Relaxed structures from a DFT study of an interstitial O2 molecule in amorphous In-Ga-Zn oxide (In:Ga:Zn = 3:1:1)

They can include metastable forms and reference structures, such as a clean host or a free molecule. Learned potentials proposed many of the starting structures, and made any amorphous part.

A periodic cell (Ga14In42O100Zn14, net moment 2 μB), relaxed in r2SCAN:
170
Lattice="12.9744 0 0 0 12.9744 0 0 0 12.9744" pbc="T T T"
O 9.056 6.732 0.013
O 2.975 7.828 0.124
O 1.509 0.865 0.343
O 11.645 2.399 0.251
In 1.074 6.869 0.479
O 4.536 0.376 0.605
In 3.314 2.003 0.561
O 10.088 4.295 0.648
O 7.974 1.558 0.702
O 5.158 3.227 0.682
In 10.45 11.746 0.828
O 0.233 5 1.025
O 12.35 10.694 1.161
In 9.87 2.233 1.305
O 5.858 7.493 1.28
In 0.975 12.099 1.264
Zn 5.034 5.163 1.365
O 2.452 10.723 1.428
In 6.266 9.647 1.482
Zn 9.007 5.527 1.647
O 11.65 7.34 1.571
In 6.941 2.972 1.847
O 6.991 5.075 1.816
Zn 3.804 7.587 1.909
O 0.426 2.603 2.109
O 9.475 10.49 2.198
O 10.279 0.318 2.272
O 3.449 5.684 2.284
O 6.744 11.622 2.291
O 1.284 7.75 2.388
In 5.261 12.972 2.441
In 12.627 9.052 2.524
O 2.958 2.264 2.58
Zn 12.182 5.691 2.589
O 4.371 9.277 2.719
O 12.372 2.65 2.755
O 8.81 3.056 2.938
Zn 6.904 6.871 2.938
O 8.933 6.755 3.097
O 5.918 1.775 3.23
Ga 3.051 10.491 3.214
O 0.46 12.841 3.196
In 2.521 4.13 3.321
O 7.091 8.946 3.307
In 8.571 12.065 3.285
O 3.558 12.324 3.459
In 9.203 8.902 3.635
Zn 11.569 0.466 3.749
O 11.116 4.787 3.918
O 0.788 5.162 3.884
O 1.261 10.094 3.864
In 2.108 0.933 4.01
Zn 1.583 6.885 4.098
O 11.328 8.749 4.096
Zn 5.295 8.75 4.43
Ga 5.188 2.457 4.743
O 4.174 4.014 4.732
O 6.008 6.808 4.698
O 8.496 0.522 4.791
In 9.109 2.545 4.926
O 1.445 2.774 4.885
In 9.729 5.963 4.889
O 3.28 7.462 4.864
O 8.956 10.668 4.89
Ga 0.353 11.383 4.907
O 11.24 1.961 5.02
O 11.584 11.916 4.95
In 12.531 3.787 5.096
O 3.778 10.272 5.172
O 3.855 1.341 5.364
Zn 4.215 12.344 5.429
O 9.031 7.847 5.577
In 4.355 5.881 5.669
O 1.605 12.523 5.652
O 6.662 2.556 5.842
O 8.571 4.472 5.822
In 2.159 9.033 5.835
O 0.735 7.396 5.934
Zn 7.381 10.571 5.91
O 6.041 11.982 5.936
In 11.765 8.27 6.045
O 6.21 9.094 6.327
O 0.346 10.071 6.349
In 7.248 7.284 6.433
In 10.239 11.344 6.439
In 2.78 2.866 6.539
O 11.139 6.302 6.492
In 7.393 0.559 6.619
Ga 7.044 4.087 6.82
O 2.629 5.104 6.9
In 11.426 1.455 7.125
O 9.261 1.85 7.135
O 12.393 3.347 7.123
O 5.946 5.624 7.126
In 4.806 10.334 7.233
Zn 0.955 6.048 7.299
O 8.375 11.69 7.389
Ga 2.008 12.69 7.437
O 10.875 9.571 7.471
O 3.795 12.194 7.528
O 3.239 9.047 7.617
O 1.71 1.487 7.692
O 4.432 3.371 7.743
O 11.471 12.441 7.833
In 10.194 6.229 8.325
O 8.146 6.711 8.259
In 12.76 10.335 8.358
O 6.456 0.877 8.478
O 7.246 3.637 8.6
Ga 3.472 4.808 8.661
O 12.816 5.735 8.795
O 1.378 11.594 8.795
Ga 2.582 8.387 9.149
O 5.804 10.71 9.094
Ga 5.587 2.594 9.156
In 9.151 2.553 9.158
In 12.347 3.744 9.201
O 3.156 6.607 9.24
O 0.758 8.594 9.218
O 11.37 1.838 9.295
Zn 10.055 9.3 9.316
O 1.949 3.884 9.4
O 10.249 4.455 9.406
In 6.638 5.753 9.4
In 7.724 11.828 9.376
In 4.832 12.713 9.352
Zn 2.285 1.947 9.507
O 10.801 7.618 9.718
O 4.094 1.582 9.776
O 9.003 0.407 9.927
O 4.866 4.638 9.951
O 11.499 10.673 10.018
In 11.002 12.782 10.001
O 8.472 10.009 10.114
In 12.74 7.055 10.389
O 1.053 0.779 10.45
Ga 1.821 12.099 10.545
O 5.865 7.468 10.614
O 3.519 8.956 10.655
In 5.76 9.52 10.846
O 3.592 11.868 10.857
O 6.204 2.581 10.998
O 6.469 12.541 11.004
O 9.133 2.74 11.24
Ga 1.741 4.275 11.205
O 7.55 5.382 11.2
O 0.028 3.541 11.326
In 3.799 6.833 11.294
In 9.453 4.803 11.537
O 1.63 6.067 11.506
In 7.716 1.191 11.658
Ga 5.066 3.816 11.777
O 11.403 5.829 11.846
In 12.268 10.179 11.928
O 1.227 10.96 11.877
In 12.913 1.383 12.046
O 3.117 3.385 11.997
Ga 8.775 10.051 11.968
O 11.729 12.548 12.056
O 12.822 8.148 12.202
Zn 5.014 12.197 12.228
O 5.011 5.594 12.433
O 10.394 9.249 12.415
O 8.948 11.803 12.419
In 6.952 6.907 12.516
O 7.283 9.134 12.507
In 2.935 9.87 12.541
O 4.993 10.29 12.733
Ga 11.937 4.258 12.894
Ga 10.789 7.444 12.892

A periodic cell (Ga14In42O100Zn14, net moment 2 μB), relaxed in HSE06:
170
Lattice="12.9744 0 0 0 12.9744 0 0 0 12.9744" pbc="T T T"
O 9.018 6.747 0.04
O 2.964 7.828 0.138
O 11.633 2.41 0.236
O 1.492 0.855 0.36
In 1.058 6.883 0.467
O 4.519 0.365 0.614
In 3.305 1.991 0.571
O 10.063 4.291 0.623
O 7.976 1.59 0.662
O 5.157 3.209 0.669
In 10.449 11.734 0.846
O 0.193 5.033 1.008
O 12.35 10.7 1.157
In 9.864 2.223 1.284
Zn 5.045 5.139 1.349
O 5.883 7.495 1.263
In 0.975 12.099 1.291
O 2.446 10.73 1.433
In 6.265 9.646 1.473
Zn 8.975 5.521 1.644
O 11.603 7.367 1.567
In 6.938 2.954 1.844
O 6.975 5.042 1.864
Zn 3.843 7.568 1.893
O 0.417 2.617 2.092
O 9.511 10.489 2.243
O 10.283 0.315 2.264
O 3.478 5.674 2.299
O 6.749 11.621 2.293
O 1.201 7.722 2.391
In 5.261 12.957 2.434
In 12.584 9.053 2.525
O 2.938 2.267 2.578
Zn 12.191 5.722 2.593
O 12.38 2.676 2.717
O 4.37 9.274 2.71
O 8.816 3.02 2.922
Zn 6.911 6.872 2.945
O 8.934 6.742 3.113
O 5.905 1.765 3.213
Ga 3.05 10.482 3.217
O 0.476 12.854 3.204
In 2.551 4.127 3.331
O 7.098 8.955 3.286
In 8.569 12.039 3.304
O 3.576 12.312 3.467
In 9.196 8.892 3.66
Zn 11.565 0.437 3.759
O 0.82 5.132 3.885
O 1.264 10.091 3.863
In 2.123 0.931 4.019
O 11.154 4.824 3.953
Zn 1.563 6.879 4.1
O 11.322 8.733 4.116
Zn 5.311 8.779 4.425
Ga 5.195 2.445 4.737
O 4.189 4.006 4.733
O 5.981 6.841 4.695
O 8.495 0.514 4.786
In 9.115 2.529 4.905
O 1.458 2.76 4.9
In 9.729 5.958 4.902
O 3.252 7.436 4.881
O 8.959 10.663 4.915
Ga 0.378 11.371 4.926
O 11.24 1.961 5.012
O 11.608 11.892 4.962
In 12.55 3.774 5.094
O 3.79 10.246 5.177
O 3.863 1.337 5.36
Zn 4.225 12.331 5.437
O 8.991 7.825 5.573
In 4.355 5.873 5.654
O 1.625 12.519 5.654
O 6.661 2.542 5.838
O 8.573 4.448 5.79
In 2.177 9.014 5.847
O 0.729 7.394 5.954
Zn 7.399 10.58 5.965
O 6.05 11.984 5.954
In 11.779 8.265 6.056
In 7.218 7.284 6.427
O 6.219 9.103 6.353
O 0.389 10.067 6.363
In 10.255 11.349 6.446
In 2.798 2.858 6.542
O 11.098 6.337 6.525
In 7.402 0.557 6.618
Ga 7.053 4.077 6.803
O 2.646 5.096 6.906
In 11.404 1.475 7.121
O 9.256 1.86 7.129
O 12.386 3.348 7.117
O 5.947 5.606 7.086
Zn 0.979 6.049 7.32
In 4.81 10.323 7.25
O 8.395 11.708 7.405
Ga 2.023 12.69 7.439
O 10.914 9.59 7.458
O 3.802 12.171 7.535
O 3.244 9.048 7.632
O 1.75 1.485 7.696
O 4.433 3.366 7.748
O 11.451 12.476 7.823
O 8.102 6.704 8.249
In 10.136 6.245 8.331
In 12.797 10.319 8.361
O 6.465 0.872 8.471
O 7.246 3.637 8.584
Ga 3.473 4.803 8.665
O 12.859 5.721 8.829
O 1.368 11.62 8.799
Ga 5.591 2.589 9.14
In 9.152 2.56 9.14
O 5.811 10.708 9.111
In 12.319 3.757 9.194
Ga 2.589 8.378 9.161
O 0.767 8.582 9.213
O 11.361 1.853 9.286
O 3.158 6.605 9.253
Zn 10.095 9.328 9.312
In 4.843 12.713 9.342
O 1.972 3.88 9.416
O 10.239 4.469 9.386
In 6.62 5.745 9.396
In 7.73 11.84 9.387
Zn 2.299 1.947 9.516
O 10.806 7.624 9.683
O 4.113 1.572 9.763
O 9.011 0.411 9.938
O 4.867 4.649 9.944
O 11.541 10.688 10.007
In 11.005 12.79 9.986
O 8.517 10.046 10.102
In 12.72 7.063 10.384
O 1.075 0.789 10.482
O 5.843 7.478 10.618
Ga 1.824 12.101 10.552
O 3.505 8.948 10.675
O 3.599 11.876 10.835
In 5.716 9.52 10.851
O 6.197 2.608 10.982
O 6.475 12.566 11.003
O 9.107 2.762 11.2
Ga 1.73 4.272 11.207
O 7.577 5.444 11.17
O 0.013 3.551 11.32
In 3.787 6.827 11.306
In 9.438 4.8 11.528
O 1.645 6.058 11.525
In 7.696 1.231 11.63
Ga 5.036 3.807 11.772
O 11.361 5.846 11.84
In 12.274 10.181 11.925
O 1.236 10.944 11.867
O 3.1 3.369 12.008
Ga 8.779 10.05 11.954
O 11.725 12.559 12.032
In 12.911 1.378 12.058
O 12.84 8.154 12.18
Zn 5.006 12.206 12.215
O 5.01 5.587 12.42
O 10.4 9.237 12.384
In 6.948 6.936 12.487
O 7.269 9.156 12.479
O 8.96 11.777 12.455
In 2.925 9.862 12.562
O 4.977 10.294 12.733
Ga 11.916 4.271 12.88
Ga 10.747 7.442 12.899

A periodic cell (Ga14In42O100Zn14, charge -1, net moment 1 μB), relaxed in r2SCAN:
170
Lattice="12.9744 0 0 0 12.9744 0 0 0 12.9744" pbc="T T T"
O 9.057 6.721 0.019
O 2.987 7.827 0.112
O 11.648 2.407 0.24
O 1.597 0.775 0.275
In 1.087 6.883 0.468
O 4.634 0.405 0.577
In 3.336 1.974 0.555
O 8.062 1.59 0.705
O 5.178 3.221 0.673
O 10.111 4.306 0.672
In 10.447 11.756 0.833
O 0.24 5.042 1.016
O 12.341 10.684 1.16
O 5.851 7.497 1.291
In 0.975 12.075 1.255
In 9.96 2.261 1.413
Zn 5.004 5.125 1.386
O 2.456 10.704 1.412
In 6.259 9.65 1.494
O 11.63 7.348 1.584
Zn 9.029 5.531 1.675
In 6.975 2.975 1.818
O 6.987 5.083 1.787
Zn 3.803 7.554 1.9
O 0.579 2.731 2.204
O 9.46 10.488 2.193
O 10.274 0.301 2.294
O 3.402 5.643 2.28
O 6.738 11.627 2.295
In 5.263 0.021 2.445
O 1.285 7.759 2.378
In 12.615 9.042 2.53
O 3.128 2.183 2.599
Zn 12.185 5.682 2.595
O 4.359 9.253 2.712
O 12.434 2.639 2.904
Zn 6.895 6.871 2.937
O 8.806 3.091 2.967
O 8.909 6.769 3.107
O 5.992 1.771 3.227
In 2.377 4.03 3.212
Ga 3.048 10.473 3.2
O 0.493 12.795 3.192
O 7.073 8.957 3.325
In 8.572 12.072 3.289
O 3.573 12.295 3.442
In 9.188 8.908 3.641
Zn 11.638 0.553 3.704
O 11.079 4.834 3.917
O 0.771 5.18 3.913
O 1.261 10.085 3.865
In 2.128 0.92 3.983
Zn 1.608 6.87 4.077
O 11.313 8.774 4.107
Zn 5.272 8.743 4.437
Ga 5.171 2.464 4.689
O 4.114 3.987 4.697
O 5.986 6.792 4.683
O 8.444 0.522 4.797
O 1.47 2.731 4.888
In 9.719 5.981 4.913
O 3.28 7.472 4.861
O 8.96 10.678 4.896
Ga 0.352 11.401 4.887
O 11.595 11.974 4.941
O 11.144 1.937 5.042
In 9.046 2.55 4.952
In 12.505 3.683 4.962
O 3.782 10.26 5.168
O 3.888 1.314 5.355
Zn 4.215 12.323 5.42
In 4.322 5.847 5.619
O 8.989 7.857 5.583
O 1.632 12.507 5.642
O 6.635 2.566 5.83
O 8.536 4.498 5.844
In 2.148 9.038 5.829
O 0.731 7.408 5.924
Zn 7.394 10.548 5.928
O 6.033 11.945 5.963
In 11.773 8.296 6.053
O 6.203 9.082 6.339
O 0.335 10.087 6.345
In 7.214 7.26 6.428
In 10.25 11.381 6.426
In 2.8 2.863 6.509
O 11.114 6.356 6.521
In 7.359 0.549 6.622
Ga 6.997 4.089 6.821
O 2.621 5.096 6.894
In 11.401 1.475 7.118
O 9.218 1.851 7.149
O 12.385 3.361 7.067
O 5.901 5.622 7.116
Zn 0.914 6.008 7.236
In 4.807 10.332 7.241
O 8.38 11.693 7.398
Ga 2.015 12.692 7.43
O 10.869 9.603 7.472
O 3.798 12.19 7.541
O 3.218 9.07 7.617
O 1.728 1.49 7.681
O 4.427 3.366 7.757
O 11.474 12.463 7.839
In 10.16 6.249 8.337
O 8.111 6.713 8.266
In 12.757 10.359 8.359
O 6.439 0.878 8.482
O 7.218 3.645 8.602
Ga 3.46 4.814 8.65
O 12.829 5.738 8.784
O 1.379 11.609 8.798
Ga 2.571 8.388 9.144
O 5.808 10.71 9.106
Ga 5.573 2.58 9.161
In 9.137 2.573 9.151
In 12.35 3.751 9.164
O 3.16 6.616 9.227
O 0.748 8.613 9.229
O 11.357 1.864 9.276
Zn 10.056 9.325 9.313
O 1.948 3.881 9.4
O 10.246 4.47 9.399
In 6.626 5.741 9.414
In 7.739 11.835 9.389
In 4.827 12.704 9.366
Zn 2.271 1.943 9.497
O 10.797 7.637 9.72
O 4.079 1.572 9.793
O 9.017 0.413 9.942
O 4.84 4.656 9.967
O 11.494 10.697 10.023
In 11.028 12.819 10.016
O 8.459 9.999 10.122
O 1.013 0.785 10.438
In 12.736 7.054 10.38
O 5.869 7.455 10.627
O 3.528 8.951 10.642
Ga 1.81 12.116 10.556
In 5.784 9.503 10.846
O 3.581 11.868 10.874
O 6.199 2.582 10.998
O 6.483 12.554 11.004
O 9.122 2.76 11.218
Ga 1.741 4.274 11.204
O 7.551 5.375 11.209
O 0.031 3.545 11.322
In 3.805 6.823 11.281
O 1.638 6.07 11.492
In 9.46 4.803 11.556
In 7.734 1.205 11.676
Ga 5.062 3.818 11.781
O 11.405 5.829 11.846
In 12.26 10.175 11.927
O 1.221 10.943 11.861
O 3.111 3.386 12.015
Ga 8.775 10.037 11.978
In 12.957 1.396 12.099
O 11.744 12.56 12.077
O 12.822 8.145 12.197
Zn 5.033 12.176 12.226
O 10.394 9.235 12.408
O 8.952 11.79 12.417
O 5.003 5.593 12.451
In 6.946 6.878 12.545
O 7.287 9.118 12.521
In 2.942 9.868 12.518
O 5.001 10.279 12.726
Ga 11.958 4.254 12.908
Ga 10.791 7.434 12.896

A periodic cell (Ga14In42O100Zn14, charge -1, net moment 1 μB), relaxed in HSE06:
170
Lattice="12.9744 0 0 0 12.9744 0 0 0 12.9744" pbc="T T T"
O 9.02 6.738 0.047
O 2.979 7.826 0.125
O 11.636 2.417 0.227
O 1.564 0.779 0.31
In 1.071 6.899 0.455
O 4.587 0.377 0.593
In 3.32 1.965 0.568
O 10.087 4.305 0.648
O 8.061 1.619 0.666
O 5.176 3.197 0.66
In 10.445 11.743 0.848
O 0.202 5.08 0.996
O 12.342 10.692 1.156
O 5.873 7.499 1.273
In 0.979 12.076 1.284
In 9.952 2.252 1.389
Zn 5.01 5.098 1.371
O 2.448 10.705 1.42
In 6.256 9.648 1.484
O 11.589 7.374 1.578
Zn 8.994 5.523 1.671
In 6.972 2.956 1.818
O 6.969 5.049 1.837
Zn 3.836 7.534 1.889
O 0.569 2.767 2.203
O 9.495 10.486 2.235
O 10.274 0.298 2.284
O 3.425 5.63 2.293
O 6.745 11.625 2.294
In 5.264 0.003 2.437
O 1.212 7.742 2.377
In 12.575 9.044 2.529
O 3.106 2.186 2.6
Zn 12.193 5.702 2.598
O 4.359 9.249 2.704
O 12.452 2.646 2.9
Zn 6.901 6.871 2.941
O 8.812 3.053 2.951
O 8.911 6.759 3.121
O 5.972 1.76 3.21
In 2.397 4.03 3.23
Ga 3.048 10.464 3.205
O 0.511 12.798 3.208
O 7.08 8.964 3.302
In 8.572 12.049 3.305
O 3.591 12.283 3.453
Zn 11.631 0.526 3.71
In 9.181 8.899 3.663
O 11.108 4.863 3.947
O 0.794 5.161 3.918
O 1.268 10.08 3.869
In 2.143 0.918 3.995
Zn 1.586 6.873 4.077
O 11.308 8.762 4.123
Zn 5.287 8.768 4.433
Ga 5.176 2.453 4.685
O 4.127 3.98 4.698
O 5.96 6.823 4.677
O 8.435 0.515 4.79
In 9.053 2.534 4.932
O 1.484 2.723 4.897
In 9.716 5.975 4.922
O 3.254 7.451 4.876
O 8.963 10.673 4.918
Ga 0.376 11.394 4.901
O 11.141 1.931 5.039
In 12.515 3.667 4.95
O 11.617 11.953 4.952
O 3.795 10.237 5.175
O 3.893 1.31 5.353
Zn 4.224 12.312 5.429
In 4.321 5.84 5.602
O 8.952 7.835 5.578
O 1.651 12.506 5.648
O 6.634 2.553 5.824
O 8.538 4.472 5.812
In 2.165 9.023 5.841
O 0.726 7.41 5.943
Zn 7.411 10.558 5.979
O 6.04 11.946 5.987
In 11.786 8.292 6.059
In 7.184 7.26 6.42
O 6.212 9.091 6.363
O 0.374 10.086 6.357
In 10.266 11.383 6.432
In 2.815 2.859 6.511
O 11.076 6.388 6.545
In 7.368 0.547 6.622
Ga 7.006 4.079 6.804
O 2.639 5.09 6.9
In 11.38 1.493 7.115
O 9.213 1.86 7.144
O 12.379 3.358 7.058
O 5.903 5.605 7.073
Zn 0.935 6.008 7.251
In 4.812 10.323 7.256
O 8.399 11.711 7.412
Ga 2.028 12.695 7.434
O 10.907 9.619 7.458
O 3.225 9.069 7.632
O 3.802 12.168 7.55
O 1.768 1.49 7.686
O 4.428 3.362 7.759
O 11.452 12.495 7.832
In 10.107 6.262 8.337
O 8.071 6.703 8.252
In 12.794 10.34 8.361
O 6.449 0.875 8.475
O 7.22 3.648 8.585
Ga 3.463 4.809 8.654
O 12.87 5.724 8.814
O 1.366 11.637 8.803
Ga 5.58 2.58 9.148
In 9.14 2.582 9.134
O 5.815 10.707 9.124
In 12.326 3.762 9.153
O 3.171 6.613 9.242
Ga 2.581 8.376 9.154
O 0.76 8.598 9.221
O 11.351 1.877 9.27
Zn 10.097 9.349 9.307
O 1.971 3.88 9.416
O 10.239 4.483 9.375
In 6.612 5.732 9.411
In 7.744 11.846 9.399
In 4.839 12.707 9.353
Zn 2.291 1.947 9.508
O 10.802 7.639 9.68
O 4.103 1.566 9.783
O 9.023 0.417 9.953
O 4.848 4.658 9.959
O 11.538 10.707 10.012
In 11.028 12.822 9.999
O 8.507 10.035 10.107
In 12.717 7.06 10.373
O 1.047 0.798 10.476
O 5.847 7.463 10.632
Ga 1.816 12.118 10.562
O 3.514 8.944 10.663
O 3.591 11.876 10.848
In 5.735 9.503 10.851
O 6.199 2.607 10.983
O 6.491 12.579 11.004
O 9.101 2.783 11.181
Ga 1.731 4.271 11.208
O 7.583 5.437 11.179
O 0.017 3.557 11.317
In 3.793 6.816 11.296
In 9.451 4.802 11.549
O 1.655 6.062 11.51
In 7.72 1.243 11.649
Ga 5.035 3.804 11.778
O 11.365 5.848 11.84
In 12.268 10.179 11.924
O 1.233 10.933 11.855
O 3.096 3.369 12.026
Ga 8.78 10.034 11.96
In 12.948 1.391 12.107
O 11.737 12.569 12.05
O 12.845 8.155 12.171
Zn 5.027 12.19 12.211
O 5.005 5.582 12.439
O 10.402 9.223 12.377
O 8.964 11.763 12.45
In 6.941 6.908 12.515
O 7.272 9.139 12.489
In 2.932 9.86 12.541
O 4.986 10.285 12.726
Ga 11.94 4.264 12.898
Ga 10.751 7.432 12.905

A periodic cell (Ga14In42O100Zn14, charge -2), relaxed in r2SCAN:
170
Lattice="12.9744 0 0 0 12.9744 0 0 0 12.9744" pbc="T T T"
Ga 11.885 4.244 0.031
O 8.993 6.685 0.007
O 3.04 7.748 0.223
O 1.543 0.753 0.325
O 1.561 3.653 0.399
O 4.478 0.422 0.514
In 3.216 2.087 0.493
O 9.979 4.187 0.513
O 7.991 1.543 0.633
O 5.165 3.193 0.628
In 1.259 6.659 0.567
O 11.866 2.446 0.722
In 10.446 11.751 0.75
O 2.385 4.688 1.079
O 12.72 5.376 1.12
O 12.32 10.697 1.087
O 5.957 7.534 1.248
In 0.988 12.029 1.23
In 9.893 2.183 1.303
Zn 4.951 5.053 1.374
O 2.381 10.566 1.443
In 6.333 9.668 1.452
Zn 8.992 5.449 1.613
O 11.18 7.672 1.748
In 6.953 2.948 1.788
O 6.981 5.039 1.758
Zn 4.03 7.527 1.907
O 9.458 10.469 2.111
O 6.713 11.653 2.23
In 5.193 0.019 2.338
O 10.256 0.266 2.252
O 0.918 7.52 2.521
In 12.561 9.113 2.512
O 3.043 2.172 2.582
Zn 12.08 6.094 2.731
O 4.422 9.274 2.722
O 3.909 5.796 2.811
O 8.821 3.046 2.901
Zn 6.923 6.829 2.891
O 8.906 6.652 3.099
O 5.975 1.722 3.185
In 2.548 4.099 3.182
Ga 3.055 10.431 3.216
In 8.557 12.017 3.23
O 0.459 12.788 3.155
O 7.152 8.964 3.28
O 3.55 12.263 3.399
In 9.282 8.832 3.535
Zn 11.607 0.474 3.665
O 11.193 4.888 3.936
O 1.255 10.064 3.874
In 2.108 0.89 3.956
O 0.933 5.113 3.984
Zn 1.596 6.865 4.227
O 11.361 8.865 4.194
Zn 5.35 8.741 4.401
O 6.044 6.818 4.647
O 8.504 0.487 4.729
Ga 5.191 2.356 4.689
O 1.419 2.659 4.845
O 4.132 3.865 4.782
O 8.995 10.635 4.825
O 11.282 1.994 4.886
In 9.141 2.5 4.875
In 9.709 5.928 4.913
Ga 0.352 11.378 4.909
In 12.603 3.8 5.042
O 3.273 7.511 4.966
O 11.605 11.981 4.956
O 3.773 10.254 5.168
O 3.876 1.249 5.348
In 4.364 5.822 5.444
Zn 4.226 12.283 5.383
O 9.008 7.841 5.524
O 1.613 12.511 5.645
O 6.635 2.473 5.831
O 8.549 4.401 5.761
Zn 7.419 10.491 5.831
In 2.145 9.063 5.891
O 6.06 11.898 5.883
O 0.764 7.411 6.085
In 11.792 8.252 6.1
O 6.222 9.047 6.309
In 7.255 7.229 6.398
O 0.341 10.107 6.38
In 10.254 11.32 6.393
In 7.41 0.486 6.545
In 2.805 2.841 6.474
O 11.092 6.32 6.497
Ga 7.021 4.031 6.76
O 2.647 5.009 6.871
In 11.473 1.436 7.044
O 5.936 5.563 7.018
O 9.297 1.8 7.052
O 12.379 3.335 7.071
In 4.825 10.285 7.195
O 8.385 11.635 7.336
Ga 2.038 12.708 7.431
Zn 1.167 6.15 7.528
O 10.884 9.588 7.486
O 3.804 12.134 7.482
O 1.758 1.502 7.707
O 3.161 9.18 7.706
O 4.413 3.323 7.846
O 11.48 12.431 7.81
O 8.155 6.646 8.218
O 6.476 0.744 8.416
In 10.247 6.23 8.359
In 12.739 10.429 8.379
O 7.229 3.572 8.536
Ga 3.368 4.76 8.658
O 12.749 5.77 8.804
O 1.366 11.677 8.828
Ga 5.604 2.398 9.047
O 2.776 6.621 9.036
In 9.19 2.539 9.073
O 5.81 10.627 9.081
O 11.376 1.844 9.207
In 12.435 3.726 9.172
Ga 2.467 8.451 9.193
In 6.622 5.707 9.323
Zn 10.091 9.319 9.318
In 7.733 11.81 9.327
In 4.81 12.55 9.328
O 10.256 4.427 9.367
O 0.663 8.718 9.401
O 1.821 3.863 9.481
Zn 2.324 1.958 9.565
O 4.11 1.408 9.66
O 10.817 7.642 9.732
O 9.005 0.392 9.863
O 4.706 4.967 9.965
In 11.033 12.854 10.018
O 8.475 9.995 10.055
O 11.505 10.746 10.073
O 1.032 0.839 10.541
In 12.727 6.987 10.489
O 5.858 7.444 10.577
Ga 1.788 12.153 10.604
O 3.487 8.822 10.702
O 6.209 2.607 10.856
In 5.754 9.477 10.864
O 3.552 11.764 10.854
O 6.458 12.516 10.973
O 7.521 5.328 11.13
O 9.152 2.692 11.161
In 3.785 6.692 11.178
O 12.838 3.515 11.369
Ga 1.732 4.116 11.432
In 9.444 4.774 11.457
O 1.682 5.968 11.512
In 7.72 1.181 11.585
O 3.324 3.134 11.605
Ga 5.093 3.799 11.714
O 11.312 5.853 11.837
Ga 8.786 10.028 11.903
In 12.317 10.015 11.893
O 1.211 10.937 11.895
O 11.64 12.748 12.086
In 12.904 1.462 12.211
Zn 4.976 12.188 12.198
O 12.878 8.042 12.342
O 10.395 9.195 12.302
O 8.935 11.78 12.354
O 5.014 5.563 12.464
In 6.93 6.843 12.478
O 7.289 9.13 12.451
In 2.922 9.776 12.555
O 4.976 10.276 12.73
Ga 10.732 7.417 12.944
